Relaxed structures: MgCl2 on HfS3

In the stack, the two sheets are strained by up to about 3% to share a cell.

The stack (Cl20Hf12Mg10S36), relaxed in r2SCAN+rVV10:
78
Lattice="6.257 0 0 -0.0523 17.8633 0 0 0 26.1874" pbc="T T F"
S 6.1 1.23 7.029
S 4.405 2.423 7.023
S 1.918 4.204 7.027
S 0.227 5.401 7.024
S 3.998 7.187 7.031
S 2.301 8.378 7.025
S 6.074 10.162 7.029
S 4.379 11.355 7.023
S 1.892 13.136 7.027
S 0.201 14.333 7.024
S 3.972 16.119 7.031
S 2.274 17.31 7.025
Hf 4.211 0.342 8.573
Hf 0.03 3.317 8.571
Hf 2.109 6.293 8.571
Hf 4.185 9.273 8.573
Hf 0.004 12.249 8.571
Hf 2.084 15.225 8.571
S 2.12 1.831 9.476
S 4.197 4.804 9.473
S 0.02 7.783 9.475
S 2.093 10.762 9.475
S 4.171 13.737 9.472
S -0.006 16.717 9.475
S 5.248 1.831 10.415
S 1.068 4.805 10.412
S 3.145 7.784 10.414
S 5.222 10.762 10.414
S 1.042 13.737 10.411
S 3.12 16.717 10.415
Hf 1.083 0.341 11.32
Hf 3.156 3.321 11.319
Hf 5.235 6.293 11.316
Hf 1.055 9.271 11.318
Hf 3.13 12.251 11.315
Hf 5.209 15.229 11.314
S 5.418 8.377 12.849
S 2.971 1.242 12.863
S 1.268 2.424 12.864
S 5.041 4.21 12.866
S 3.347 5.404 12.868
S 0.858 7.187 12.87
S 2.941 10.168 12.862
S 1.243 11.357 12.864
S 5.017 13.144 12.852
S 3.322 14.338 12.855
S 0.834 16.119 12.871
S 5.399 17.316 12.859
Cl 2.394 0.163 16.412
Cl 5.517 1.954 16.395
Cl 2.392 3.746 16.405
Cl 5.514 5.533 16.411
Cl 2.383 7.318 16.415
Cl 5.504 9.101 16.421
Cl 2.364 10.89 16.41
Cl 5.492 12.676 16.424
Cl 2.356 14.458 16.423
Cl 5.48 16.24 16.417
Mg 0.316 0.179 17.789
Mg 3.438 1.957 17.786
Mg 0.306 3.73 17.789
Mg 3.445 5.533 17.809
Mg 0.313 7.312 17.812
Mg 3.42 9.111 17.791
Mg 0.285 10.889 17.793
Mg 3.411 12.663 17.792
Mg 0.292 14.461 17.816
Mg 3.414 16.242 17.813
Cl 4.486 0.177 19.185
Cl 1.349 1.957 19.181
Cl 4.477 3.738 19.183
Cl 1.343 5.52 19.184
Cl 4.467 7.323 19.187
Cl 1.333 9.107 19.189
Cl 4.451 10.887 19.186
Cl 1.323 12.669 19.192
Cl 4.445 14.455 19.19
Cl 1.311 16.258 19.187
